Relaxed structures from a DFT study of Ag on Ga's site in GaN (P63mc)

They can include metastable forms and reference structures, such as a clean host or a free molecule. Learned potentials proposed many of the starting structures, and made any amorphous part.

A periodic cell (1 Ag, 149 Ga and 150 N atoms, charge -2), relaxed in r2SCAN:
300
Lattice="15.919 0 0 -7.9595 13.7863 0 0 0 15.5531" pbc="T T T"
Ga 6.377 1.84 0.002
Ga 9.54 1.84 0.002
Ga 7.958 4.598 0.001
Ga -3.192 7.361 0.002
Ga 3.189 7.361 0.002
Ga 6.368 7.352 0.001
Ga 9.548 7.352 0.001
Ga -4.773 10.1 0.002
Ga 4.771 10.1 0.002
Ag -0.002 1.838 0.074
N 3.192 1.837 1.955
N 6.372 1.841 1.959
N 9.544 1.841 1.959
N 12.724 1.837 1.955
N -1.596 4.605 1.955
N 1.594 4.605 1.955
N 4.775 4.596 1.955
N 7.958 4.598 1.956
N 11.142 4.596 1.955
N -3.191 7.357 1.959
N -0.001 7.355 1.952
N 3.188 7.357 1.959
N 6.368 7.352 1.956
N 9.548 7.352 1.956
N -4.776 10.103 1.959
N -1.594 10.11 1.954
N 1.591 10.11 1.954
N 4.773 10.103 1.959
N 7.958 10.11 1.955
N -6.363 12.86 1.955
N -3.184 12.867 1.952
N -0.001 12.868 1.954
N 3.181 12.867 1.952
N 6.36 12.86 1.955
N -0.001 1.838 2.301
Ga 1.594 0.917 2.609
Ga 4.772 0.922 2.586
Ga 7.958 0.92 2.594
Ga 11.144 0.922 2.586
Ga 14.323 0.917 2.609
Ga -0.001 3.68 2.608
Ga 3.171 3.67 2.585
Ga 6.364 3.677 2.59
Ga 9.552 3.677 2.59
Ga 12.745 3.67 2.585
Ga -1.594 6.431 2.586
Ga 1.592 6.431 2.586
Ga 4.774 6.432 2.59
Ga 7.958 6.434 2.592
Ga 11.143 6.432 2.59
Ga -3.186 9.191 2.593
Ga -0.001 9.188 2.587
Ga 3.183 9.191 2.593
Ga 6.368 9.193 2.59
Ga 9.548 9.193 2.59
Ga -4.78 11.949 2.586
Ga -1.596 11.95 2.587
Ga 1.593 11.95 2.587
Ga 4.777 11.949 2.586
Ga 7.958 11.961 2.585
N 4.784 0.918 4.546
N 7.958 0.918 4.548
N 11.132 0.918 4.546
N 3.184 3.677 4.548
N 6.368 3.677 4.546
N 9.548 3.678 4.546
N 12.732 3.677 4.548
N -1.597 6.443 4.546
N 1.595 6.443 4.546
N 4.776 6.435 4.546
N 7.958 6.434 4.548
N 11.14 6.435 4.546
N -3.184 9.192 4.548
N -0.001 9.193 4.544
N 3.181 9.192 4.548
N 6.366 9.189 4.546
N 9.55 9.189 4.546
N -4.771 11.94 4.546
N -1.591 11.947 4.544
N 1.589 11.947 4.544
N 4.768 11.94 4.546
N 7.958 11.947 4.548
N 1.626 0.899 4.587
N 14.29 0.899 4.588
N -0.001 3.717 4.587
Ga -0.001 1.838 5.119
Ga 3.19 1.837 5.191
Ga 6.368 1.838 5.182
Ga 9.549 1.838 5.182
Ga 12.726 1.837 5.191
Ga -1.596 4.603 5.191
Ga 1.593 4.603 5.191
Ga 4.773 4.595 5.18
Ga 7.958 4.595 5.184
Ga 11.144 4.595 5.18
Ga -3.185 7.354 5.182
Ga -0.001 7.353 5.179
Ga 3.183 7.354 5.182
Ga 6.366 7.353 5.184
Ga 9.55 7.353 5.184
Ga -4.776 10.109 5.182
Ga -1.592 10.111 5.183
Ga 1.59 10.111 5.183
Ga 4.773 10.109 5.182
Ga 7.958 10.112 5.18
Ga -6.364 12.861 5.191
Ga -3.185 12.867 5.179
Ga -0.001 12.866 5.183
Ga 3.183 12.867 5.179
Ga 6.361 12.861 5.191
N -0.001 1.838 7.109
N 3.192 1.841 7.144
N 6.369 1.839 7.137
N 9.547 1.839 7.137
N 12.724 1.842 7.143
N -1.601 4.602 7.143
N 1.598 4.602 7.143
N 4.78 4.599 7.134
N 7.958 4.596 7.138
N 11.137 4.599 7.134
N -3.187 7.355 7.137
N -0.001 7.356 7.134
N 3.185 7.355 7.137
N 6.367 7.352 7.138
N 9.549 7.352 7.138
N -4.776 10.107 7.137
N -1.593 10.11 7.138
N 1.59 10.11 7.138
N 4.774 10.107 7.137
N 7.958 10.104 7.134
N -6.367 12.858 7.143
N -3.183 12.866 7.134
N -0.001 12.867 7.138
N 3.18 12.866 7.134
N 6.364 12.858 7.143
Ga 1.585 0.923 7.758
Ga 4.776 0.918 7.776
Ga 7.958 0.92 7.778
Ga 11.14 0.918 7.776
Ga 14.332 0.923 7.758
Ga -0.001 3.67 7.758
Ga 3.187 3.679 7.773
Ga 6.366 3.676 7.777
Ga 9.55 3.677 7.777
Ga 12.73 3.679 7.773
Ga -1.593 6.436 7.776
Ga 1.59 6.436 7.776
Ga 4.774 6.433 7.777
Ga 7.958 6.434 7.778
Ga 11.142 6.434 7.777
Ga -3.185 9.191 7.778
Ga -0.001 9.19 7.779
Ga 3.183 9.191 7.778
Ga 6.366 9.191 7.777
Ga 9.55 9.191 7.777
Ga -4.775 11.947 7.776
Ga -1.594 11.949 7.779
Ga 1.591 11.949 7.779
Ga 4.772 11.947 7.776
Ga 7.958 11.944 7.773
N 1.592 0.918 9.711
N 4.781 0.915 9.724
N 7.958 0.919 9.73
N 11.136 0.915 9.724
N 14.324 0.918 9.711
N -0.001 3.678 9.711
N 3.19 3.681 9.716
N 6.367 3.677 9.728
N 9.549 3.677 9.729
N 12.727 3.681 9.716
N -1.593 6.441 9.724
N 1.59 6.441 9.724
N 4.775 6.435 9.728
N 7.958 6.434 9.73
N 11.141 6.435 9.729
N -3.185 9.191 9.729
N -0.001 9.192 9.731
N 3.182 9.191 9.729
N 6.366 9.19 9.729
N 9.551 9.19 9.729
N -4.771 11.945 9.724
N -1.593 11.948 9.731
N 1.59 11.948 9.731
N 4.768 11.945 9.724
N 7.958 11.94 9.716
Ga -0.001 1.838 10.366
Ga 3.183 1.84 10.356
Ga 6.365 1.837 10.373
Ga 9.552 1.837 10.373
Ga 12.733 1.84 10.355
Ga -1.595 4.595 10.355
Ga 1.593 4.595 10.355
Ga 4.773 4.595 10.372
Ga 7.958 4.594 10.372
Ga 11.143 4.595 10.372
Ga -3.183 7.352 10.373
Ga -0.001 7.35 10.376
Ga 3.181 7.352 10.373
Ga 6.365 7.354 10.372
Ga 9.551 7.354 10.372
Ga -4.777 10.112 10.373
Ga -1.593 10.11 10.373
Ga 1.591 10.11 10.373
Ga 4.774 10.112 10.373
Ga 7.958 10.112 10.372
Ga -6.37 12.866 10.355
Ga -3.187 12.869 10.375
Ga -0.001 12.868 10.373
Ga 3.185 12.869 10.375
Ga 6.368 12.866 10.355
N -0.001 1.838 12.304
N 3.197 1.849 12.288
N 6.368 1.839 12.32
N 9.548 1.839 12.321
N 12.719 1.849 12.288
N -1.61 4.603 12.288
N 1.607 4.603 12.288
N 4.78 4.599 12.321
N 7.958 4.596 12.322
N 11.136 4.599 12.321
N -3.187 7.354 12.32
N -0.001 7.35 12.325
N 3.184 7.354 12.32
N 6.367 7.353 12.322
N 9.55 7.353 12.322
N -4.777 10.108 12.32
N -1.593 10.11 12.324
N 1.59 10.11 12.324
N 4.774 10.108 12.321
N 7.958 10.104 12.321
N -6.371 12.849 12.288
N 6.368 12.849 12.288
N -3.187 12.869 12.325
N -0.001 12.867 12.324
N 3.185 12.869 12.325
Ga 1.6 0.914 12.957
Ga 4.764 0.926 12.972
Ga 7.958 0.922 12.965
Ga 11.152 0.926 12.972
Ga 14.316 0.914 12.957
Ga -0.001 3.688 12.957
Ga 3.176 3.673 12.956
Ga 6.365 3.675 12.964
Ga 9.552 3.675 12.964
Ga 12.741 3.673 12.956
Ga -1.594 6.422 12.972
Ga 1.591 6.421 12.972
Ga 4.773 6.433 12.964
Ga 7.958 6.434 12.962
Ga 11.144 6.433 12.964
Ga -3.187 9.19 12.965
Ga -0.001 9.186 12.966
Ga 3.185 9.19 12.965
Ga 6.366 9.193 12.964
Ga 9.55 9.193 12.964
Ga -4.788 11.954 12.972
Ga -1.597 11.951 12.966
Ga 1.595 11.951 12.966
Ga 4.785 11.954 12.972
Ga 7.958 11.956 12.956
N 1.825 0.784 14.806
N 14.09 0.783 14.806
N -0.001 3.948 14.806
N 4.821 0.924 14.917
N 7.958 0.919 14.915
N 11.095 0.924 14.917
N 3.191 3.681 14.908
N 6.372 3.681 14.916
N 9.545 3.681 14.917
N 12.726 3.681 14.908
N 4.781 6.436 14.916
N 7.958 6.434 14.914
N 11.135 6.436 14.917
N -1.621 6.472 14.917
N 1.618 6.472 14.917
N -3.185 9.191 14.915
N -0.001 9.194 14.917
N 3.183 9.191 14.915
N 6.368 9.184 14.917
N 9.548 9.184 14.917
N -4.758 11.905 14.917
N -1.59 11.947 14.917
N 1.588 11.947 14.917
N 4.755 11.905 14.917
N 7.958 11.939 14.908
Ga 3.18 1.827 15.542
Ga 12.736 1.828 15.542
Ga -1.583 4.599 15.542
Ga 1.58 4.599 15.542
Ga 4.768 4.592 15.55
Ga 11.148 4.592 15.55
Ga -0.001 7.342 15.542
Ga 7.958 10.117 15.55
Ga -6.361 12.875 15.542
Ga -3.195 12.873 15.542
Ga 3.192 12.873 15.542
Ga 6.358 12.875 15.542
Ga -1.595 10.109 15.55
Ga 1.592 10.11 15.55
Ga -0.001 12.869 15.55

The perfect supercell (150 Ga and 150 N atoms), relaxed in HSEsol:
300
Lattice="15.8109 0 0 -7.9054 13.6926 0 0 0 15.4283" pbc="T T T"
Ga -0.001 1.826 -0.001
Ga 3.161 1.826 -0.001
Ga 6.324 1.826 -0.001
Ga 9.486 1.826 -0.001
Ga 12.648 1.826 -0.001
Ga -1.582 4.564 -0.001
Ga 1.58 4.564 -0.001
Ga 4.743 4.564 -0.001
Ga 7.905 4.564 -0.001
Ga 11.067 4.564 -0.001
Ga -3.163 7.303 -0.001
Ga -0.001 7.303 -0.001
Ga 3.162 7.303 -0.001
Ga 6.324 7.303 -0.001
Ga 9.486 7.303 -0.001
Ga -4.744 10.041 -0.001
Ga -1.582 10.041 -0.001
Ga 1.58 10.041 -0.001
Ga 4.743 10.041 -0.001
Ga 7.905 10.041 -0.001
Ga -6.325 12.78 -0.001
Ga -3.163 12.78 -0.001
Ga -0.001 12.78 -0.001
Ga 3.161 12.78 -0.001
Ga 6.324 12.78 -0.001
N -0.001 1.826 1.939
N 3.161 1.826 1.939
N 6.324 1.826 1.939
N 9.486 1.826 1.939
N 12.648 1.826 1.939
N -1.582 4.564 1.939
N 1.58 4.564 1.939
N 4.743 4.564 1.939
N 7.905 4.564 1.939
N 11.067 4.564 1.939
N -3.163 7.303 1.939
N -0.001 7.303 1.939
N 3.162 7.303 1.939
N 6.324 7.303 1.939
N 9.486 7.303 1.939
N -4.744 10.041 1.939
N -1.582 10.041 1.939
N 1.58 10.041 1.939
N 4.743 10.041 1.939
N 7.905 10.041 1.939
N -6.325 12.78 1.939
N -3.163 12.78 1.939
N -0.001 12.78 1.939
N 3.161 12.78 1.939
N 6.324 12.78 1.939
Ga 1.58 0.913 2.571
Ga 4.743 0.913 2.571
Ga 7.905 0.913 2.571
Ga 11.067 0.913 2.571
Ga 14.229 0.913 2.571
Ga -0.001 3.651 2.571
Ga 3.161 3.651 2.571
Ga 6.324 3.651 2.571
Ga 9.486 3.651 2.571
Ga 12.648 3.651 2.571
Ga -1.582 6.39 2.571
Ga 1.58 6.39 2.571
Ga 4.743 6.39 2.571
Ga 7.905 6.39 2.571
Ga 11.067 6.39 2.571
Ga -3.163 9.128 2.571
Ga -0.001 9.128 2.571
Ga 3.162 9.128 2.571
Ga 6.324 9.128 2.571
Ga 9.486 9.128 2.571
Ga -4.744 11.867 2.571
Ga -1.582 11.867 2.571
Ga 1.58 11.867 2.571
Ga 4.743 11.867 2.571
Ga 7.905 11.867 2.571
N 1.58 0.913 4.51
N 4.743 0.913 4.51
N 7.905 0.913 4.51
N 11.067 0.913 4.51
N 14.229 0.913 4.51
N -0.001 3.651 4.51
N 3.161 3.651 4.51
N 6.324 3.651 4.51
N 9.486 3.651 4.51
N 12.648 3.651 4.51
N -1.582 6.39 4.51
N 1.58 6.39 4.51
N 4.743 6.39 4.51
N 7.905 6.39 4.51
N 11.067 6.39 4.51
N -3.163 9.128 4.51
N -0.001 9.129 4.51
N 3.162 9.128 4.51
N 6.324 9.128 4.51
N 9.486 9.129 4.51
N -4.744 11.867 4.51
N -1.582 11.867 4.51
N 1.58 11.867 4.51
N 4.743 11.867 4.51
N 7.905 11.867 4.51
Ga -0.001 1.826 5.142
Ga 3.161 1.826 5.142
Ga 6.324 1.826 5.142
Ga 9.486 1.826 5.142
Ga 12.648 1.826 5.142
Ga -1.582 4.564 5.142
Ga 1.58 4.564 5.142
Ga 4.743 4.564 5.142
Ga 7.905 4.564 5.142
Ga 11.067 4.564 5.142
Ga -3.163 7.303 5.142
Ga -0.001 7.303 5.142
Ga 3.162 7.303 5.142
Ga 6.324 7.303 5.142
Ga 9.486 7.303 5.142
Ga -4.744 10.041 5.142
Ga -1.582 10.041 5.142
Ga 1.58 10.041 5.142
Ga 4.743 10.041 5.142
Ga 7.905 10.041 5.142
Ga -6.325 12.78 5.142
Ga -3.163 12.78 5.142
Ga -0.001 12.78 5.142
Ga 3.162 12.78 5.142
Ga 6.324 12.78 5.142
N -0.001 1.826 7.081
N 3.161 1.826 7.081
N 6.324 1.826 7.081
N 9.486 1.826 7.081
N 12.648 1.826 7.081
N -1.582 4.564 7.081
N 1.58 4.564 7.081
N 4.743 4.564 7.081
N 7.905 4.564 7.081
N 11.067 4.564 7.081
N -3.163 7.303 7.081
N -0.001 7.303 7.081
N 3.162 7.303 7.081
N 6.324 7.303 7.081
N 9.486 7.303 7.081
N -4.744 10.041 7.081
N -1.582 10.041 7.081
N 1.58 10.041 7.081
N 4.743 10.041 7.081
N 7.905 10.041 7.081
N -6.325 12.78 7.081
N -3.163 12.78 7.081
N -0.001 12.78 7.081
N 3.162 12.78 7.081
N 6.324 12.78 7.081
Ga 1.58 0.913 7.713
Ga 4.743 0.913 7.713
Ga 7.905 0.913 7.713
Ga 11.067 0.913 7.713
Ga 14.229 0.913 7.713
Ga -0.001 3.651 7.713
Ga 3.161 3.651 7.713
Ga 6.324 3.651 7.713
Ga 9.486 3.651 7.713
Ga 12.648 3.651 7.713
Ga -1.582 6.39 7.713
Ga 1.58 6.39 7.713
Ga 4.743 6.39 7.713
Ga 7.905 6.39 7.713
Ga 11.067 6.39 7.713
Ga -3.163 9.129 7.713
Ga -0.001 9.129 7.713
Ga 3.162 9.129 7.713
Ga 6.324 9.129 7.713
Ga 9.486 9.129 7.713
Ga -4.744 11.867 7.713
Ga -1.582 11.867 7.713
Ga 1.58 11.867 7.713
Ga 4.743 11.867 7.713
Ga 7.905 11.867 7.713
N 1.58 0.913 9.653
N 4.743 0.913 9.653
N 7.905 0.913 9.653
N 11.067 0.913 9.653
N 14.229 0.913 9.653
N -0.001 3.651 9.653
N 3.162 3.651 9.653
N 6.324 3.651 9.653
N 9.486 3.651 9.653
N 12.648 3.651 9.653
N -1.582 6.39 9.653
N 1.58 6.39 9.653
N 4.743 6.39 9.653
N 7.905 6.39 9.653
N 11.067 6.39 9.653
N -3.163 9.129 9.653
N -0.001 9.129 9.653
N 3.161 9.129 9.653
N 6.324 9.129 9.653
N 9.486 9.129 9.653
N -4.744 11.867 9.653
N -1.582 11.867 9.653
N 1.58 11.867 9.653
N 4.743 11.867 9.653
N 7.905 11.867 9.653
Ga -0.001 1.826 10.285
Ga 3.161 1.826 10.285
Ga 6.324 1.826 10.285
Ga 9.486 1.826 10.285
Ga 12.648 1.826 10.285
Ga -1.582 4.564 10.285
Ga 1.58 4.564 10.285
Ga 4.743 4.564 10.285
Ga 7.905 4.564 10.285
Ga 11.067 4.564 10.285
Ga -3.163 7.303 10.285
Ga -0.001 7.303 10.285
Ga 3.161 7.303 10.285
Ga 6.324 7.303 10.285
Ga 9.486 7.303 10.285
Ga -4.744 10.041 10.285
Ga -1.582 10.041 10.285
Ga 1.58 10.041 10.285
Ga 4.743 10.041 10.285
Ga 7.905 10.041 10.285
Ga -6.325 12.78 10.285
Ga -3.163 12.78 10.285
Ga -0.001 12.78 10.285
Ga 3.161 12.78 10.285
Ga 6.324 12.78 10.285
N -0.001 1.826 12.224
N 3.161 1.826 12.224
N 6.324 1.826 12.224
N 9.486 1.826 12.224
N 12.648 1.826 12.224
N -1.582 4.564 12.224
N 1.58 4.564 12.224
N 4.743 4.564 12.224
N 7.905 4.564 12.224
N 11.067 4.564 12.224
N -3.163 7.303 12.224
N -0.001 7.303 12.224
N 3.161 7.303 12.224
N 6.324 7.303 12.224
N 9.486 7.303 12.224
N -4.744 10.041 12.224
N -1.582 10.041 12.224
N 1.58 10.041 12.224
N 4.743 10.041 12.224
N 7.905 10.041 12.224
N -6.325 12.78 12.224
N -3.163 12.78 12.224
N -0.001 12.78 12.224
N 3.161 12.78 12.224
N 6.324 12.78 12.224
Ga 1.58 0.913 12.856
Ga 4.743 0.913 12.856
Ga 7.905 0.913 12.856
Ga 11.067 0.913 12.856
Ga 14.229 0.913 12.856
Ga -0.001 3.651 12.856
Ga 3.161 3.651 12.856
Ga 6.324 3.651 12.856
Ga 9.486 3.651 12.856
Ga 12.648 3.651 12.856
Ga -1.582 6.39 12.856
Ga 1.58 6.39 12.856
Ga 4.743 6.39 12.856
Ga 7.905 6.39 12.856
Ga 11.067 6.39 12.856
Ga -3.163 9.129 12.856
Ga -0.001 9.129 12.856
Ga 3.161 9.129 12.856
Ga 6.324 9.129 12.856
Ga 9.486 9.129 12.856
Ga -4.744 11.867 12.856
Ga -1.582 11.867 12.856
Ga 1.58 11.867 12.856
Ga 4.743 11.867 12.856
Ga 7.905 11.867 12.856
N 1.58 0.913 14.796
N 4.743 0.913 14.795
N 7.905 0.913 14.795
N 11.067 0.913 14.795
N 14.229 0.913 14.795
N -0.001 3.651 14.796
N 3.162 3.651 14.796
N 6.324 3.651 14.796
N 9.486 3.651 14.796
N 12.648 3.651 14.795
N -1.582 6.39 14.796
N 1.58 6.39 14.796
N 4.743 6.39 14.796
N 7.905 6.39 14.796
N 11.067 6.39 14.795
N -3.163 9.128 14.796
N -0.001 9.128 14.796
N 3.162 9.129 14.796
N 6.324 9.128 14.796
N 9.486 9.128 14.796
N -4.744 11.867 14.795
N -1.582 11.867 14.795
N 1.58 11.867 14.795
N 4.743 11.867 14.795
N 7.905 11.867 14.796

A periodic cell (1 Ag, 149 Ga and 150 N atoms, net moment 2 μB), relaxed in HSEsol:
300
Lattice="15.8109 0 0 -7.9054 13.6926 0 0 0 15.4283" pbc="T T T"
Ga 6.346 1.827 0
Ga 9.477 1.829 0.002
Ga 12.605 1.844 0.017
Ga -1.619 4.593 0.017
Ga 1.606 4.576 0.012
Ga 7.902 4.568 0
Ga 11.054 4.572 0.002
Ga -3.17 7.309 0.002
Ga -0.002 7.303 0
Ga 3.168 7.306 0.001
Ga 6.324 7.303 -0.001
Ga 9.481 7.303 0
Ga -4.734 10.022 0
Ga 1.582 10.041 -0.001
Ga 4.743 10.034 0.001
Ga 3.161 12.781 0
Ga 6.327 12.752 0.012
N 3.165 1.825 1.933
N 6.327 1.828 1.941
N 9.479 1.829 1.942
N 12.629 1.832 1.95
N -1.596 4.577 1.95
N 1.579 4.567 1.945
N 4.74 4.564 1.938
N 7.902 4.567 1.939
N 11.061 4.568 1.942
N -3.169 7.307 1.942
N -0.002 7.303 1.94
N 3.162 7.304 1.939
N 6.322 7.304 1.939
N 9.482 7.304 1.939
N -4.745 10.038 1.941
N -1.582 10.04 1.938
N 1.581 10.041 1.939
N 4.742 10.04 1.939
N 7.904 10.044 1.938
N -6.323 12.777 1.933
N -3.162 12.779 1.934
N 0 12.78 1.938
N 3.16 12.781 1.94
N 6.32 12.78 1.945
N -0.032 1.844 2.116
Ga 1.596 0.904 2.572
Ga 4.746 0.912 2.566
Ga 7.902 0.912 2.573
Ga 11.053 0.912 2.578
Ga 14.188 0.905 2.597
Ga 3.16 3.648 2.571
Ga -0.014 3.691 2.597
Ga 6.322 3.652 2.571
Ga 9.481 3.654 2.574
Ga 12.639 3.657 2.583
Ga -1.588 6.403 2.578
Ga 1.581 6.396 2.574
Ga 4.742 6.39 2.571
Ga 7.902 6.391 2.572
Ga 11.062 6.393 2.574
Ga -3.163 9.131 2.573
Ga -0.001 9.13 2.571
Ga 3.161 9.129 2.573
Ga 6.324 9.129 2.571
Ga 9.484 9.129 2.571
Ga -4.741 11.865 2.566
Ga -1.582 11.867 2.567
Ga 1.579 11.866 2.571
Ga 4.738 11.863 2.574
Ga 7.908 11.87 2.571
N 1.581 0.912 4.515
N 4.742 0.913 4.507
N 7.903 0.912 4.512
N 11.061 0.913 4.516
N 14.213 0.908 4.534
N -0.005 3.668 4.534
N 3.159 3.653 4.511
N 6.322 3.653 4.51
N 9.483 3.653 4.512
N 12.644 3.654 4.52
N -1.585 6.395 4.516
N 1.58 6.394 4.512
N 4.742 6.391 4.51
N 7.903 6.391 4.511
N 11.065 6.392 4.512
N -3.163 9.13 4.512
N -0.001 9.13 4.51
N 3.161 9.129 4.511
N 6.322 9.129 4.51
N 9.484 9.129 4.51
N -4.744 11.867 4.507
N -1.581 11.867 4.507
N 1.579 11.867 4.51
N 4.739 11.865 4.512
N 7.903 11.868 4.511
Ga -0.006 1.829 5.135
Ga 3.163 1.827 5.142
Ga 6.323 1.826 5.14
Ga 9.481 1.827 5.145
Ga 4.742 4.565 5.141
Ga 7.902 4.566 5.143
Ga 11.061 4.568 5.146
Ga -3.167 7.307 5.145
Ga -0.001 7.306 5.145
Ga 3.162 7.304 5.144
Ga 6.322 7.304 5.142
Ga 9.483 7.304 5.143
Ga -4.745 10.042 5.14
Ga -1.582 10.043 5.142
Ga 1.58 10.042 5.143
Ga 4.741 10.04 5.144
Ga 7.904 10.041 5.141
Ga -6.325 12.778 5.142
Ga -3.162 12.78 5.137
Ga -0.002 12.779 5.142
Ga 3.159 12.779 5.145
Ga 12.637 1.828 5.155
Ga -1.589 4.573 5.155
Ga 1.583 4.57 5.15
Ga 6.32 12.775 5.15
N -0.002 1.826 7.079
N 3.163 1.826 7.08
N 6.325 1.827 7.078
N 9.485 1.827 7.083
N 12.644 1.827 7.091
N -1.585 4.567 7.091
N 1.581 4.567 7.087
N 4.744 4.566 7.079
N 7.904 4.565 7.082
N 11.064 4.566 7.084
N -3.164 7.304 7.083
N -0.001 7.304 7.083
N 3.162 7.303 7.082
N 6.323 7.303 7.081
N 9.485 7.303 7.082
N -4.744 10.04 7.078
N -1.581 10.041 7.081
N 1.58 10.041 7.082
N 4.742 10.041 7.082
N 7.904 10.04 7.079
N -6.325 12.778 7.08
N -3.161 12.779 7.075
N 0 12.779 7.081
N 3.161 12.78 7.083
N 6.322 12.778 7.087
Ga 1.58 0.913 7.709
Ga 4.745 0.911 7.707
Ga 7.904 0.912 7.713
Ga 11.063 0.912 7.716
Ga 14.229 0.914 7.713
Ga -0.001 3.651 7.713
Ga 3.164 3.653 7.709
Ga 6.323 3.652 7.712
Ga 9.484 3.652 7.715
Ga 12.644 3.654 7.717
Ga -1.583 6.394 7.716
Ga 1.581 6.392 7.715
Ga 4.743 6.39 7.714
Ga 7.904 6.391 7.714
Ga 11.065 6.391 7.715
Ga -3.163 9.13 7.713
Ga -0.001 9.129 7.715
Ga 3.161 9.129 7.715
Ga 6.324 9.128 7.714
Ga 9.486 9.129 7.712
Ga -4.741 11.866 7.707
Ga -1.581 11.867 7.713
Ga 1.58 11.867 7.715
Ga 4.741 11.866 7.715
Ga 7.905 11.864 7.709
N 1.584 0.911 9.648
N 4.75 0.909 9.643
N 3.165 3.655 9.645
N -4.737 11.863 9.643
N 7.904 11.862 9.645
N 7.907 0.912 9.651
N 11.066 0.911 9.654
N 14.231 0.913 9.655
N 0 3.65 9.655
N 6.325 3.651 9.651
N 9.486 3.652 9.653
N 12.645 3.653 9.653
N -1.581 6.392 9.654
N 1.581 6.392 9.653
N 4.743 6.39 9.652
N 7.905 6.39 9.653
N 11.067 6.39 9.653
N -3.161 9.127 9.651
N 0.001 9.128 9.654
N 3.162 9.128 9.654
N 6.324 9.128 9.652
N 9.486 9.128 9.651
N -1.579 11.866 9.651
N 1.582 11.866 9.654
N 4.742 11.866 9.653
Ga 0.005 1.823 10.284
Ga 3.172 1.827 10.268
Ga 6.326 1.825 10.282
Ga 9.486 1.826 10.285
Ga 12.646 1.827 10.279
Ga -1.584 4.565 10.279
Ga 1.585 4.564 10.278
Ga 4.745 4.564 10.284
Ga 7.904 4.564 10.285
Ga 11.065 4.565 10.287
Ga -3.163 7.303 10.285
Ga 0 7.303 10.287
Ga 3.163 7.303 10.285
Ga 6.324 7.303 10.285
Ga 9.486 7.303 10.285
Ga -4.742 10.04 10.282
Ga -1.581 10.041 10.285
Ga 1.581 10.041 10.286
Ga 4.743 10.04 10.285
Ga 7.906 10.04 10.284
Ga -6.321 12.77 10.268
Ga -3.161 12.779 10.283
Ga 0 12.779 10.285
Ga 3.162 12.779 10.287
Ga 6.326 12.776 10.278
N 0.012 1.818 12.233
N 3.186 1.834 12.195
N 6.332 1.826 12.219
N 9.488 1.827 12.223
N 12.645 1.83 12.217
N -1.587 4.565 12.217
N 1.587 4.564 12.217
N 4.746 4.566 12.223
N 7.905 4.565 12.223
N 11.065 4.565 12.226
N -3.163 7.3 12.223
N 0 7.3 12.227
N 3.163 7.302 12.224
N 6.324 7.303 12.224
N 9.485 7.302 12.223
N -4.74 10.033 12.219
N -1.579 10.039 12.223
N 1.582 10.04 12.225
N 4.744 10.04 12.224
N 7.905 10.038 12.223
N -6.319 12.755 12.195
N -3.159 12.778 12.221
N 0.003 12.779 12.223
N 3.165 12.78 12.227
N 6.327 12.774 12.217
Ga 1.625 0.887 12.827
Ga 14.227 0.911 12.829
Ga 0 3.655 12.829
Ga 4.752 0.912 12.855
Ga 7.909 0.912 12.854
Ga 11.067 0.914 12.857
Ga 3.166 3.646 12.85
Ga 6.326 3.65 12.854
Ga 9.485 3.652 12.856
Ga 12.646 3.653 12.856
Ga -1.583 6.39 12.857
Ga 1.583 6.388 12.855
Ga 4.744 6.389 12.856
Ga 7.905 6.39 12.855
Ga 11.066 6.391 12.856
Ga -3.16 9.126 12.854
Ga 0.001 9.127 12.857
Ga 3.163 9.128 12.855
Ga 6.325 9.128 12.856
Ga 9.488 9.128 12.854
Ga -4.739 11.859 12.855
Ga -1.579 11.865 12.855
Ga 1.583 11.866 12.857
Ga 4.746 11.866 12.855
Ga 7.912 11.866 12.85
N 1.8 0.786 14.698
N 14.071 0.847 14.755
N 4.798 0.908 14.791
N 7.915 0.91 14.793
N 11.045 0.913 14.796
N 3.167 3.646 14.793
N 6.328 3.653 14.794
N 9.481 3.654 14.796
N 12.635 3.659 14.799
N -0.023 3.822 14.755
N -1.593 6.409 14.796
N 1.587 6.399 14.796
N 4.744 6.389 14.796
N 7.903 6.391 14.795
N 11.063 6.393 14.796
N -3.155 9.121 14.793
N 0.004 9.127 14.796
N 3.162 9.128 14.795
N 6.325 9.127 14.796
N 9.487 9.124 14.794
N -4.712 11.822 14.791
N -1.57 11.86 14.794
N 1.584 11.864 14.796
N 4.738 11.857 14.796
N 7.912 11.865 14.793
Ag 0.06 1.791 15.419
Ga 3.205 1.808 15.414
Ga 4.747 4.562 15.426
Ga -1.578 10.039 15.426
Ga 7.909 10.039 15.426
Ga -6.288 12.751 15.414
Ga -3.155 12.775 15.418
Ga 0.003 12.778 15.426
